Relaxed point defects in AgCuZnSiTe4 (I-4)

Each is one defect in a periodic cell, named by the atoms that it adds and removes. Nearby atoms may have rearranged, and its site needn't be the most stable one. Unless it was free, the lattice is the bulk crystal's, which may come from another functional.

One Cu vacancy (Ag6Cu5Si6Te24Zn6, atomic moments summing to 0.7 μB), relaxed in HSE06:
47
Lattice="3.019 -9.057 -6.088 3.019 9.057 -6.088 9.057 -3.019 6.088" pbc="T T T"
Zn 6.094 -2.919 -9.075
Zn 6.016 2.959 -9.093
Te 4.546 -4.622 -7.626
Te 7.451 -1.161 -7.585
Te 4.63 1.227 -7.588
Ag 8.961 -2.939 -6.17
Ag 3.081 2.971 -6.16
Cu 6.045 -6.01 -6.084
Cu 6.034 6.014 -6.075
Ag 3.088 -2.931 -5.999
Ag 9.012 2.908 -6.008
Te 10.671 -1.483 -4.554
Te 4.852 -1.431 -4.576
Te 7.212 1.435 -4.591
Te 4.687 -7.546 -4.544
Te 7.415 -4.511 -4.519
Te 13.427 -4.51 -4.522
Te 4.64 4.544 -4.504
Zn 3.114 -0.042 -3.099
Zn 8.981 0.068 -3.114
Si 6.077 3.045 -3.052
Si 6.046 -9.068 -3.046
Zn 9.081 -6.017 -3.047
Si 6 -3.026 -3.031
Si 12.081 -2.951 -3.047
Te 10.583 -10.414 -1.556
Te 7.572 -7.674 -1.565
Te 10.589 -4.379 -1.553
Te 7.573 -1.67 -1.558
Te 1.559 -1.646 -1.57
Te 10.558 1.633 -1.566
Te 4.527 1.685 -1.556
Te 4.527 -4.444 -1.52
Te 7.555 4.442 -1.529
Cu 9.066 -9.042 0.004
Cu 9.064 -3.029 0.015
Ag 0.014 -0.018 -0.005
Ag 6.05 0.002 -0.04
Cu 9.063 3.032 -0.008
Te 7.682 -4.561 1.546
Te 4.401 -1.513 1.541
Te 7.699 1.504 1.548
Te 10.459 -7.545 1.56
Te 10.454 -1.513 1.562
Si 9.075 -6.042 3.047
Zn 6.062 -3.01 3.037
Si 9.094 0.019 3.046

One Zn vacancy (Ag16Cu16Si16Te64Zn15, charge -2), relaxed in r2SCAN+rVV10:
127
Lattice="12.076 12.076 0 -12.076 12.076 0 0 12.076 12.1759" pbc="T T T"
Cu 3.002 9.054 0.001
Ag 6.043 12.081 0.004
Ag -6.042 18.088 0.005
Cu -2.995 3.068 0.063
Ag -0.066 5.96 0.098
Ag -12.011 12.122 0.093
Cu -9.107 15.047 0.07
Te -4.431 7.606 1.524
Te 1.649 7.56 1.544
Te -7.652 10.518 1.533
Te -1.638 10.545 1.534
Te 4.39 10.552 1.532
Te -4.4 13.615 1.532
Te 1.642 13.607 1.53
Te -1.64 16.586 1.534
Te 4.4 16.579 1.535
Te -4.388 19.64 1.528
Te 1.639 19.648 1.529
Te -1.653 22.635 1.541
Te 7.688 13.593 1.553
Te -7.693 16.599 1.555
Te -1.619 4.432 1.689
Te -10.486 13.681 1.697
Si -3.014 6.023 2.958
Zn 0.011 9.035 3.041
Zn -6.03 9.065 3.035
Zn 6.046 9.061 3.041
Si -9.067 12.093 2.964
Si -3.02 12.076 3.031
Si 3.024 12.075 3.046
Zn -6.067 15.1 3.041
Zn 0.009 15.1 3.038
Zn 6.079 15.105 3.044
Si -3.018 18.115 3.046
Si 3.024 18.115 3.032
Zn 0.004 21.172 3.033
Si -9.073 18.106 3.115
Si -2.997 24.16 3.112
Te -10.655 16.706 4.393
Te -1.394 25.57 4.364
Te -1.505 7.413 4.514
Te -7.536 13.446 4.527
Te -1.487 13.459 4.537
Te 4.556 13.462 4.539
Te 7.544 16.753 4.54
Te -7.494 19.529 4.541
Te -1.48 19.5 4.537
Te 4.551 19.489 4.54
Te -4.577 22.752 4.549
Te 1.505 22.786 4.529
Te -4.544 10.713 4.552
Te 1.487 10.707 4.552
Te -4.552 16.74 4.55
Te 1.49 16.742 4.55
Cu 0.032 5.997 6.004
Ag -9.115 15.149 5.975
Cu -0.05 24.188 6.007
Ag -2.952 27.083 5.967
Ag -3.005 9.044 6.073
Cu -6.044 12.091 6.078
Cu -0.004 12.08 6.095
Cu 6.035 12.074 6.09
Ag -3.019 15.087 6.091
Ag 3.024 15.083 6.093
Cu -6.044 18.118 6.089
Cu -0.003 18.117 6.094
Cu 6.04 18.102 6.076
Ag -9.055 21.12 6.091
Ag -3.022 21.122 6.089
Ag 3.008 21.124 6.071
Te -1.378 10.594 7.636
Te -4.657 13.565 7.641
Te 1.38 13.568 7.644
Te -7.434 16.607 7.587
Te -1.374 16.628 7.639
Te 4.665 16.63 7.635
Te -10.72 19.586 7.59
Te -4.65 19.591 7.643
Te 1.383 19.603 7.641
Te 7.416 19.606 7.615
Te -7.423 22.678 7.639
Te -1.359 22.684 7.589
Te 4.664 22.666 7.612
Te -4.635 25.666 7.585
Te 1.378 25.651 7.573
Te -1.377 28.692 7.57
Si -6.039 15.115 9.124
Zn -9.063 18.112 9.087
Si -12.054 21.128 9.125
Si -6.038 21.13 9.125
Si -0.022 21.133 9.126
Si 6.04 21.132 9.127
Zn -3.01 24.162 9.089
Zn 3.004 24.174 9.094
Si -6.039 27.14 9.128
Si -0.001 27.167 9.085
Zn -2.995 30.175 9.097
Zn -2.993 12.104 9.163
Si 0.002 15.094 9.165
Zn -3.008 18.113 9.161
Zn 3.012 18.097 9.157
Zn -9.058 24.157 9.165
Te -4.499 16.462 10.65
Te -7.587 19.75 10.611
Te 4.51 19.763 10.646
Te -4.495 22.523 10.603
Te 1.535 22.514 10.61
Te 7.569 22.515 10.634
Te -1.531 25.799 10.616
Te 4.505 25.797 10.621
Te 1.528 28.549 10.604
Te -4.507 28.553 10.611
Te -1.536 31.835 10.619
Te -1.523 13.73 10.685
Te 1.521 16.474 10.673
Te -1.508 19.739 10.669
Te -10.57 22.532 10.657
Te -7.591 25.814 10.67
Ag -6.043 18.108 12.16
Cu -9.061 21.133 12.161
Cu -3.024 21.135 12.16
Cu 9.064 21.136 12.174
Ag -6.038 24.136 12.161
Ag -0.001 24.139 12.155
Cu -3.024 27.171 12.159
Cu 3.013 27.172 12.158
Ag 0.001 30.179 12.154

One Zn vacancy (Ag16Cu16Si16Te64Zn15), relaxed in r2SCAN+rVV10:
127
Lattice="12.076 12.076 0 -12.076 12.076 0 0 12.076 12.1759" pbc="T T T"
Cu -3.002 3.069 0.049
Ag 6.042 12.092 0.001
Ag -6.035 18.105 0.002
Ag -0.065 5.985 0.084
Ag -12.001 12.134 0.082
Cu -9.102 15.053 0.069
Te -4.42 7.601 1.533
Te 1.651 7.573 1.53
Te -7.645 10.516 1.537
Te -1.638 10.547 1.538
Te 4.399 10.558 1.53
Te -4.397 13.619 1.534
Te 1.646 13.613 1.533
Te 7.692 13.602 1.549
Te -7.679 16.601 1.543
Te -1.637 16.59 1.536
Te 4.408 16.583 1.539
Te -4.384 19.653 1.531
Te 1.646 19.655 1.539
Te -1.638 22.638 1.532
Te -1.607 4.44 1.666
Te -10.475 13.69 1.695
Si -3.013 6.013 2.977
Zn 0.009 9.037 3.042
Zn -6.03 9.055 3.046
Zn 6.041 9.057 3.043
Si -9.069 12.082 2.967
Si -3.022 12.075 3.038
Si 3.02 12.073 3.048
Zn -6.061 15.095 3.043
Zn 0.008 15.099 3.04
Zn 6.07 15.096 3.049
Si -3.02 18.11 3.047
Si 3.023 18.108 3.04
Zn -0.001 21.157 3.038
Si -9.081 18.098 3.094
Si -2.995 24.148 3.105
Te -1.394 25.593 4.342
Te -10.669 16.702 4.393
Te -1.505 7.42 4.525
Te -7.553 13.463 4.534
Te -1.488 13.464 4.543
Te 4.55 13.463 4.547
Te -7.509 19.521 4.541
Te -1.489 19.503 4.545
Te 1.484 22.795 4.533
Te -4.559 10.719 4.56
Te 1.483 10.704 4.556
Te -4.558 16.742 4.554
Te 1.484 16.743 4.556
Te 7.535 16.745 4.55
Te 4.543 19.496 4.554
Te -4.579 22.755 4.551
Ag -9.122 15.17 5.996
Cu -12.03 18.078 6.008
Cu -0.065 24.216 6.011
Ag -2.933 27.088 5.976
Ag -3.009 9.057 6.073
Cu -6.053 12.105 6.079
Cu -0.002 12.085 6.094
Cu 6.04 12.083 6.091
Ag -3.014 15.098 6.09
Ag 3.024 15.093 6.095
Cu -6.043 18.126 6.088
Cu -0.002 18.124 6.094
Cu 6.041 18.108 6.08
Ag -9.046 21.132 6.09
Ag -3.014 21.139 6.091
Ag 3.001 21.141 6.072
Te -1.374 10.597 7.632
Te -4.651 13.573 7.634
Te 1.387 13.57 7.643
Te -7.43 16.622 7.592
Te -1.366 16.632 7.637
Te 4.67 16.632 7.635
Te -10.705 19.592 7.588
Te -4.643 19.6 7.632
Te 1.39 19.606 7.638
Te 7.42 19.613 7.616
Te -7.411 22.678 7.636
Te -1.357 22.696 7.595
Te 4.663 22.676 7.611
Te -4.623 25.666 7.587
Te 1.373 25.667 7.579
Te -1.375 28.707 7.576
Si -6.041 15.101 9.126
Zn -9.064 18.11 9.099
Zn -3.002 18.115 9.148
Si -12.062 21.118 9.125
Si -6.038 21.122 9.13
Si -0.013 21.134 9.125
Si 6.036 21.128 9.126
Zn -3.01 24.162 9.103
Zn 3.004 24.172 9.093
Si -6.035 27.138 9.129
Si -0.009 27.173 9.102
Zn -3.002 30.175 9.104
Zn -2.998 12.09 9.155
Si 0.007 15.092 9.163
Zn 3.018 18.096 9.153
Zn -9.053 24.153 9.158
Te -4.503 16.482 10.648
Te -7.594 19.753 10.623
Te 4.504 19.767 10.646
Te -4.503 22.525 10.615
Te 1.532 22.531 10.613
Te 7.563 22.523 10.636
Te -1.536 25.802 10.631
Te 4.493 25.802 10.626
Te -4.51 28.557 10.616
Te 1.522 28.559 10.618
Te -1.542 31.832 10.625
Te -1.529 13.729 10.682
Te 1.525 16.486 10.678
Te -1.52 19.752 10.662
Te -10.57 22.533 10.654
Te -7.591 25.809 10.668
Ag -6.044 18.122 12.169
Cu -9.064 21.141 12.167
Cu -3.028 21.139 12.166
Cu 3.008 21.146 12.17
Cu 9.063 21.143 12.171
Ag -6.04 24.144 12.172
Ag -0.001 24.145 12.171
Cu -3.026 27.179 12.166
Cu 3.014 27.181 12.166
Ag 0.003 30.194 12.172

One Zn vacancy (Ag16Cu16Si16Te64Zn15, charge -1, atomic moments summing to 0.7 μB), relaxed in r2SCAN+rVV10:
127
Lattice="12.076 12.076 0 -12.076 12.076 0 0 12.076 12.1759" pbc="T T T"
Ag 6.043 12.09 0.003
Ag -6.037 18.101 0.004
Cu -2.995 3.07 0.059
Ag -0.066 5.977 0.09
Ag -12.005 12.133 0.097
Cu -9.101 15.055 0.073
Te -4.425 7.607 1.531
Te 1.65 7.572 1.537
Te -7.651 10.522 1.539
Te -1.64 10.552 1.537
Te 4.396 10.559 1.531
Te -4.401 13.623 1.536
Te 1.644 13.614 1.532
Te -1.639 16.592 1.535
Te 4.402 16.585 1.538
Te -4.386 19.652 1.531
Te 1.642 19.654 1.535
Te -1.645 22.638 1.538
Te 7.69 13.601 1.552
Te -7.686 16.606 1.552
Te -1.612 4.442 1.681
Te -10.479 13.692 1.701
Si -3.015 6.025 2.973
Zn 0.009 9.042 3.042
Zn -6.031 9.065 3.042
Zn 6.043 9.063 3.042
Si -9.068 12.092 2.97
Si -3.023 12.08 3.036
Si 3.023 12.078 3.048
Zn -6.064 15.104 3.046
Zn 0.008 15.104 3.04
Zn 6.073 15.105 3.046
Si -3.018 18.117 3.048
Si 3.023 18.116 3.038
Zn 0.002 21.167 3.037
Si -9.077 18.109 3.105
Si -2.996 24.156 3.109
Te -10.662 16.712 4.401
Te -1.393 25.585 4.353
Te -1.507 7.424 4.525
Te -7.544 13.459 4.535
Te -1.486 13.464 4.542
Te 4.555 13.465 4.543
Te 7.537 16.755 4.547
Te -7.5 19.528 4.543
Te -1.483 19.504 4.542
Te 4.546 19.497 4.548
Te 1.494 22.794 4.534
Te -4.553 10.72 4.559
Te 1.485 10.709 4.556
Te -4.554 16.746 4.555
Te 1.488 16.746 4.555
Te -4.577 22.756 4.552
Cu 0.037 6.009 6.012
Ag -9.117 15.163 5.989
Cu -0.058 24.207 6.011
Ag -2.944 27.09 5.968
Ag -3.011 9.057 6.081
Cu -6.049 12.102 6.082
Cu -0.004 12.085 6.097
Cu 6.038 12.082 6.093
Ag -3.017 15.093 6.091
Ag 3.026 15.091 6.094
Cu -6.043 18.125 6.092
Cu -0.002 18.123 6.096
Cu 6.038 18.112 6.081
Ag -9.05 21.13 6.092
Ag -3.017 21.133 6.09
Ag 3.005 21.136 6.074
Te -1.379 10.602 7.64
Te -4.653 13.571 7.641
Te 1.384 13.573 7.645
Te -7.431 16.617 7.594
Te -1.369 16.631 7.639
Te 4.667 16.635 7.636
Te -10.712 19.595 7.594
Te -4.645 19.599 7.639
Te 1.388 19.608 7.641
Te 7.415 19.614 7.62
Te -7.418 22.683 7.64
Te -1.357 22.692 7.593
Te 4.663 22.674 7.613
Te -4.629 25.671 7.587
Te 1.374 25.664 7.578
Te -1.379 28.705 7.573
Si -6.038 15.109 9.129
Zn -9.063 18.115 9.097
Zn 9.076 18.104 9.103
Si -12.059 21.13 9.128
Si -6.038 21.131 9.13
Si -0.014 21.138 9.126
Si 6.037 21.136 9.129
Zn -3.01 24.166 9.096
Zn 3.005 24.177 9.093
Si -6.037 27.145 9.13
Si -0.007 27.177 9.094
Zn -2.997 12.101 9.166
Si 0.007 15.098 9.166
Zn -3.003 18.117 9.156
Zn 3.016 18.101 9.157
Zn -9.055 24.161 9.166
Te -7.59 19.757 10.622
Te 4.508 19.77 10.647
Te -4.499 22.528 10.612
Te 1.537 22.527 10.612
Te 7.566 22.522 10.637
Te -1.533 25.805 10.623
Te 4.499 25.802 10.625
Te -4.508 28.56 10.616
Te 1.525 28.557 10.612
Te -1.54 31.838 10.623
Te -1.523 13.733 10.687
Te -4.499 16.476 10.652
Te 1.526 16.485 10.679
Te -1.513 19.751 10.665
Te -10.572 22.539 10.66
Te -7.588 25.816 10.672
Ag -6.043 18.118 12.167
Cu -9.064 21.142 12.167
Cu -3.026 21.14 12.164
Cu 3.007 21.142 12.174
Cu 9.063 21.143 12.173
Ag -6.038 24.143 12.171
Ag -0.001 24.146 12.163
Cu -3.026 27.179 12.163
Cu 3.014 27.18 12.163
Ag 0.001 30.19 12.163

One Zn vacancy (Ag6Cu6Si6Te24Zn5), relaxed in HSE06:
47
Lattice="3.019 -9.057 -6.088 3.019 9.057 -6.088 9.057 -3.019 6.088" pbc="T T T"
Zn 6.02 -3.014 -9.146
Te 4.66 1.444 -7.884
Te 4.55 -4.674 -7.609
Te 7.502 -1.36 -7.635
Ag 3.093 2.905 -6.184
Ag 9.036 -3.011 -6.095
Cu 5.934 0.081 -6.139
Ag 3.096 -9.032 -6.035
Cu 6.024 -6.082 -6.028
Ag 2.983 -3.082 -6.017
Te 7.4 1.538 -4.575
Te 4.657 4.508 -4.559
Te 7.396 -4.522 -4.506
Te 13.425 -4.522 -4.534
Te 4.684 -1.51 -4.535
Te 10.724 -1.535 -4.53
Te 4.658 -7.512 -4.421
Si 6.035 -9.055 -3.059
Zn 9.081 0.015 -3.086
Si 6.05 3.027 -3.052
Zn 9.042 -6.027 -3.008
Si 6.039 -3 -2.99
Si 12.085 -3.022 -2.982
Zn 3.046 -0.005 -3.043
Te 4.388 -4.441 -1.797
Te 10.565 1.639 -1.559
Te 10.559 -10.437 -1.516
Te 7.55 -7.688 -1.511
Te 10.559 -4.425 -1.505
Te 1.528 -1.654 -1.541
Te 7.596 -1.609 -1.547
Te 4.53 1.664 -1.539
Te 7.561 4.389 -1.537
Ag 5.944 -5.918 -0.119
Cu 3.076 -3.087 -0.048
Cu 9.052 -3.019 0.014
Ag 6.032 -0.012 0.007
Cu 9.062 2.996 0.014
Cu 9.087 -9.004 0.055
Te 7.633 -4.513 1.54
Te 4.388 -1.552 1.551
Te 10.432 -1.509 1.568
Te 7.673 1.503 1.588
Te 10.428 -7.578 1.683
Si 9.041 -6.033 3.003
Zn 6.05 -3.011 3.055
Si 9.064 0.003 3.067

One Zn vacancy (Ag6Cu6Si6Te24Zn5, charge -1, atomic moments summing to 0.7 μB), relaxed in HSE06:
47
Lattice="3.019 -9.057 -6.088 3.019 9.057 -6.088 9.057 -3.019 6.088" pbc="T T T"
Zn 6.027 -3.009 -9.142
Te 4.634 1.428 -7.837
Te 4.55 -4.665 -7.607
Te 7.53 -1.364 -7.648
Ag 3.069 2.925 -6.19
Ag 9.036 -3.017 -6.09
Cu 5.961 0.055 -6.145
Ag 3.097 -9.026 -6.004
Cu 6.023 -6.082 -6.031
Te 7.401 1.53 -4.574
Te 4.65 4.51 -4.559
Te 7.392 -4.515 -4.503
Te 13.417 -4.522 -4.526
Te 4.689 -1.5 -4.54
Te 10.723 -1.534 -4.532
Te 4.662 -7.496 -4.4
Si 6.04 -9.051 -3.072
Zn 9.097 0.031 -3.084
Si 6.054 3.032 -3.061
Zn 9.031 -6.027 -3.001
Si 6.045 -2.983 -2.99
Si 12.083 -3.014 -2.97
Zn 3.055 -0.001 -3.042
Te 4.419 -4.407 -1.759
Te 7.608 -1.592 -1.557
Te 10.572 1.668 -1.562
Te 10.576 -10.426 -1.506
Te 7.551 -7.7 -1.512
Te 10.557 -4.425 -1.513
Te 1.521 -1.637 -1.546
Te 4.538 1.676 -1.547
Te 7.558 4.389 -1.541
Ag 5.955 -5.935 -0.108
Cu 3.06 -3.063 -0.041
Cu 9.057 -3.011 0.011
Ag 6.032 -0.01 0.003
Cu 9.053 2.998 0.016
Cu 9.099 -8.998 0.067
Ag 12.029 -6.098 0.081
Te 7.633 -4.497 1.542
Te 4.399 -1.549 1.557
Te 10.439 -1.5 1.568
Te 7.674 1.504 1.592
Te 10.45 -7.588 1.712
Si 9.051 -6.024 2.987
Zn 6.057 -3 3.065
Si 9.072 0.007 3.072

One Zn vacancy (Ag6Cu6Si6Te24Zn5, charge -2), relaxed in HSE06:
47
Lattice="3.019 -9.057 -6.088 3.019 9.057 -6.088 9.057 -3.019 6.088" pbc="T T T"
Zn 6.038 -3.008 -9.146
Te 4.6 1.404 -7.794
Te 7.556 -1.367 -7.67
Te 4.547 -4.662 -7.615
Cu 5.984 0.025 -6.151
Ag 9.035 -3.024 -6.091
Ag 3.082 -9.021 -6.002
Cu 6.014 -6.089 -6.037
Te 7.403 1.518 -4.573
Te 4.654 4.515 -4.568
Te 7.389 -4.515 -4.512
Te 13.409 -4.524 -4.521
Te 4.695 -1.505 -4.545
Te 10.717 -1.538 -4.532
Te 4.651 -7.492 -4.394
Si 6.046 -9.051 -3.116
Zn 9.102 0.037 -3.075
Si 6.045 3.024 -3.072
Zn 9.008 -6.044 -3.011
Si 6.03 -3.003 -2.982
Si 12.074 -3.016 -2.964
Zn 3.041 -0.028 -3.039
Te 4.451 -4.409 -1.725
Te 7.609 -1.596 -1.573
Te 4.53 1.669 -1.558
Te 10.576 1.687 -1.567
Te 7.552 4.383 -1.553
Te 10.579 -10.414 -1.509
Te 7.547 -7.728 -1.537
Te 10.538 -4.436 -1.528
Te 1.49 -1.629 -1.55
Ag 5.973 -5.97 -0.109
Cu 3.052 -3.062 -0.066
Ag 12.103 -0.081 -0.098
Cu 9.05 -3.016 0.009
Ag 6.027 -0.021 -0.004
Cu 9.046 3.001 0.013
Cu 9.089 -8.999 0.068
Ag 12.015 -6.1 0.085
Te 7.629 -4.506 1.538
Te 4.401 -1.57 1.547
Te 10.438 -1.503 1.566
Te 7.673 1.497 1.583
Te 10.45 -7.602 1.72
Si 9.065 -6.017 2.976
Zn 6.061 -2.994 3.059
Si 9.068 0.001 3.07

One Zn vacancy (Ag6Cu6Si6Te24Zn5, charge +1, atomic moments summing to 0.7 μB), relaxed in HSE06:
47
Lattice="3.019 -9.057 -6.088 3.019 9.057 -6.088 9.057 -3.019 6.088" pbc="T T T"
Zn 6.038 -3.049 -9.118
Te 4.742 1.403 -7.885
Te 4.561 -4.684 -7.572
Te 7.527 -1.353 -7.624
Ag 3.161 2.848 -6.168
Ag 9.043 -3.035 -6.054
Cu 5.973 0.059 -6.102
Cu 6.137 5.941 -6.082
Ag 3.189 -9.051 -5.99
Cu 6.05 -6.087 -6.019
Te 4.666 -1.531 -4.555
Te 13.479 -4.556 -4.536
Te 7.42 -4.548 -4.461
Te 10.745 -1.541 -4.496
Te 7.427 1.527 -4.527
Te 4.674 4.475 -4.513
Te 4.706 -7.488 -4.357
Si 12.092 2.957 -3.068
Si 6.095 -9.055 -3.039
Zn 9.101 -6.055 -2.968
Si 12.133 -3.065 -2.989
Si 6.04 -2.994 -2.994
Zn 3.069 -0.021 -3.036
Zn 9.083 -0.007 -3.038
Si 6.052 2.997 -3.002
Zn 9.126 6.011 -2.992
Te 4.372 -4.444 -1.81
Te 10.637 -10.468 -1.476
Te 7.571 -7.678 -1.468
Te 10.61 -4.425 -1.494
Te 1.584 -1.716 -1.537
Te 7.595 -1.643 -1.528
Te 4.541 1.615 -1.501
Te 10.604 1.584 -1.502
Te 7.58 4.368 -1.497
Ag 5.929 -5.903 -0.099
Cu 9.07 -3.045 0.027
Ag 6.071 -0.029 0.043
Cu 9.085 2.964 0.033
Cu 9.111 -9.051 0.053
Ag 11.984 -6.163 0.121
Te 7.682 -4.558 1.57
Te 4.444 -1.571 1.608
Te 10.462 -1.532 1.575
Te 7.71 1.48 1.616
Te 10.474 -7.709 1.766
Si 9.11 -0.023 3.086

Si in place of one Zn atom (Ag16Cu16Si17Te64Zn15, charge +2), relaxed in r2SCAN+rVV10:
128
Lattice="12.076 12.076 0 -12.076 12.076 0 0 12.076 12.1759" pbc="T T T"
Cu -3.024 9.054 0.004
Ag -6.031 12.058 0.003
Ag -0.002 12.064 0.009
Cu -3.023 15.091 0.01
Cu 3.013 15.095 0.006
Ag 0 18.098 0.008
Ag 6.034 18.104 0.003
Cu 3.017 21.129 0.006
Te -1.592 4.469 1.55
Te -4.361 7.536 1.539
Te 1.623 7.578 1.521
Te -1.647 10.546 1.54
Te 4.403 10.539 1.548
Te -7.712 10.578 1.541
Te -10.483 13.647 1.544
Te -4.393 13.599 1.537
Te 1.643 13.607 1.535
Te 7.667 13.621 1.52
Te -7.665 16.561 1.521
Te -1.64 16.579 1.541
Te 4.396 16.586 1.539
Te -4.397 19.649 1.54
Te 1.648 19.639 1.537
Te -1.617 22.606 1.525
Si 3.037 6.043 2.966
Zn 0 9.09 3.043
Si -3.015 12.073 3.049
Si 3.013 12.072 3.039
Si 9.043 12.057 2.964
Si -12.075 15.094 3.045
Zn -5.999 15.093 3.045
Zn 0.007 15.094 3.044
Zn 6.003 15.09 3.043
Si -3.016 18.103 3.04
Si 3.017 18.104 3.048
Zn -6.025 21.135 3.038
Zn 0.009 21.094 3.047
Si 9.041 18.122 3.124
Zn 6.04 21.131 3.053
Si 3.025 24.126 3.122
Te -4.558 10.697 4.549
Te 4.543 13.448 4.544
Te -1.488 13.454 4.543
Te -10.633 16.695 4.55
Te -7.56 19.46 4.539
Te -1.496 19.489 4.545
Te 4.551 19.496 4.54
Te -1.453 25.582 4.539
Te -1.475 7.426 4.561
Te 1.487 10.701 4.553
Te -7.521 13.469 4.556
Te -4.551 16.741 4.553
Te 1.485 16.74 4.554
Te 7.506 16.716 4.573
Te -4.517 22.816 4.556
Te 1.463 22.762 4.576
Cu -0.007 12.073 6.079
Cu 6.03 12.075 6.083
Ag -3.019 15.08 6.079
Ag 3.014 15.08 6.077
Cu -6.048 18.11 6.079
Cu -0.008 18.111 6.08
Cu 6.022 18.118 6.097
Ag -9.057 21.123 6.081
Ag -3.027 21.112 6.082
Ag 3.027 21.111 6.101
Ag 9.047 21.127 6.096
Cu 6.036 24.145 6.093
Cu 0.003 24.171 6.107
Ag 3.015 27.143 6.117
Ag -3.024 27.162 6.12
Cu -0.026 30.171 6.109
Te -1.374 10.586 7.616
Te -4.66 13.566 7.622
Te 1.377 13.559 7.618
Te -7.412 16.633 7.63
Te -1.379 16.626 7.614
Te 4.651 16.625 7.621
Te -10.682 19.59 7.626
Te -4.67 19.601 7.618
Te 1.372 19.6 7.621
Te 7.415 19.598 7.634
Te -7.411 22.657 7.613
Te -1.398 22.666 7.626
Te 4.662 22.664 7.629
Te -4.674 25.628 7.644
Te 1.383 25.635 7.664
Te -1.389 28.701 7.659
Zn 3.022 12.073 9.11
Si -0.002 15.089 9.106
Si 6.03 15.113 9.138
Zn -3.014 18.117 9.113
Zn 3.033 18.133 9.119
Si -6.039 21.126 9.131
Si 0.017 21.135 9.128
Si 6.037 21.126 9.132
Si 12.06 21.12 9.125
Zn 9.047 24.137 9.11
Si 6.046 27.157 9.137
Zn 3.029 30.186 9.148
Zn 9.042 18.126 9.153
Zn 3.044 24.142 9.151
Zn -3.018 24.153 9.154
Si -0.001 27.166 9.159
Te -1.536 13.709 10.608
Te -4.496 16.49 10.637
Te 1.531 16.478 10.6
Te -1.544 19.764 10.631
Te 4.503 19.76 10.639
Te -10.531 22.499 10.619
Te -4.512 22.503 10.64
Te 1.529 22.518 10.638
Te 7.569 22.51 10.625
Te -7.575 25.778 10.64
Te 4.507 25.804 10.649
Te -4.507 28.544 10.643
Te 1.533 28.551 10.641
Te -1.53 31.829 10.648
Te -7.566 19.761 10.65
Te -1.536 25.794 10.652
Ag -0.006 12.06 12.136
Ag 0.004 18.1 12.141
Cu -3.007 15.073 12.161
Cu 2.995 15.102 12.158
Ag 6.045 18.111 12.165
Cu 3.017 21.139 12.171
Cu 9.048 21.126 12.167
Ag 6.028 24.128 12.16

Si in place of one Zn atom (Ag16Cu16Si17Te64Zn15), relaxed in r2SCAN+rVV10:
128
Lattice="12.076 12.076 0 -12.076 12.076 0 0 12.076 12.1759" pbc="T T T"
Ag -0.01 5.987 0.033
Ag -6.038 12.059 0.002
Ag 0.011 12.062 0.004
Cu -3.016 15.085 0.011
Cu 3.023 15.095 0.002
Cu 9.072 15.072 0.022
Ag -6.03 18.111 0.002
Ag 0.009 18.1 0.007
Ag -11.965 12.108 0.097
Cu -9.103 15.023 0.068
Te 1.643 7.575 1.526
Te -4.505 7.662 1.481
Te -7.684 10.538 1.527
Te 4.396 10.549 1.538
Te -1.648 10.55 1.53
Te -4.398 13.604 1.54
Te 1.647 13.609 1.537
Te 7.669 13.607 1.547
Te -7.684 16.588 1.524
Te -1.636 16.581 1.545
Te 4.403 16.583 1.544
Te -4.384 19.645 1.537
Te 1.647 19.645 1.543
Te -1.638 22.631 1.518
Te -1.706 4.552 1.624
Te -10.488 13.694 1.71
Si -3.142 6.148 2.97
Si 3.079 6.094 3.026
Zn 0.039 9.103 3.012
Si -9.077 12.099 2.98
Si -3.016 12.078 3.047
Si 3.024 12.074 3.046
Si 9.044 12.054 3.036
Zn -6.046 15.105 3.041
Zn 0.013 15.098 3.045
Zn 6.03 15.084 3.048
Si -3.01 18.113 3.049
Si 3.022 18.11 3.049
Zn -6.013 21.148 3.037
Zn 0.006 21.156 3.043
Zn 5.99 21.186 3.058
Si 10.969 16.236 4.288
Te -1.382 25.49 4.411
Te -1.521 7.457 4.483
Te -7.503 13.426 4.516
Te -1.479 13.455 4.545
Te -10.459 16.71 4.512
Te 7.532 16.753 4.547
Te -1.475 19.497 4.543
Te 1.512 22.776 4.541
Te -4.53 10.693 4.565
Te 1.498 10.703 4.564
Te 4.548 13.453 4.557
Te -4.547 16.74 4.55
Te 1.493 16.739 4.56
Te -7.489 19.541 4.552
Te 4.562 19.479 4.557
Te -4.555 22.773 4.558
Cu 11.996 17.981 5.956
Ag -2.958 27.065 6.021
Cu -6.026 12.075 6.089
Cu 0.002 12.078 6.096
Ag -3.016 15.083 6.088
Ag 3.016 15.081 6.099
Cu -6.029 18.123 6.085
Cu 0 18.113 6.096
Cu 6.032 18.093 6.112
Ag -9.085 21.086 6.125
Ag -3.013 21.121 6.085
Ag 3.018 21.111 6.087
Ag 9.069 21.123 6.127
Cu -6.051 24.137 6.098
Cu 0.017 24.138 6.088
Ag 3.081 27.093 6.116
Te -1.367 10.595 7.639
Te -4.648 13.562 7.643
Te 1.372 13.569 7.646
Te -7.4 16.628 7.617
Te -1.373 16.624 7.63
Te 4.648 16.625 7.649
Te -10.784 19.543 7.571
Te -4.649 19.601 7.634
Te 1.38 19.599 7.643
Te 7.404 19.604 7.639
Te -7.436 22.66 7.627
Te -1.373 22.664 7.62
Te 4.66 22.67 7.614
Te -4.658 25.649 7.608
Te 1.367 25.645 7.628
Te -1.425 28.695 7.686
Si -6.019 15.101 9.138
Zn -9.085 18.113 9.078
Zn -2.999 18.118 9.136
Si -12.067 21.115 9.125
Si -6.045 21.127 9.122
Si 0.003 21.132 9.136
Si 6.03 21.145 9.134
Zn -3.009 24.159 9.11
Zn 3.032 24.162 9.123
Si -6.046 27.157 9.141
Zn -2.996 12.091 9.157
Si -0.006 15.094 9.155
Zn 3.003 18.108 9.163
Zn 9.019 18.143 9.179
Zn -9.061 24.153 9.155
Si 0.004 27.162 9.15
Te -7.604 19.75 10.599
Te 4.512 19.763 10.644
Te -10.561 22.512 10.643
Te -4.511 22.526 10.607
Te 1.539 22.522 10.624
Te 7.573 22.513 10.634
Te -1.53 25.79 10.646
Te 4.513 25.806 10.635
Te -4.512 28.534 10.648
Te 1.538 28.553 10.63
Te -1.523 31.832 10.647
Te -1.494 13.699 10.685
Te -4.471 16.474 10.651
Te 1.535 16.45 10.667
Te -1.518 19.752 10.658
Te -7.58 25.801 10.663
Ag -6.068 18.094 12.124
Cu -3.026 21.148 12.147
Cu 3.016 21.139 12.168
Ag 6.037 24.146 12.17
Cu -3.016 33.207 12.174
Cu 3.01 33.199 12.162
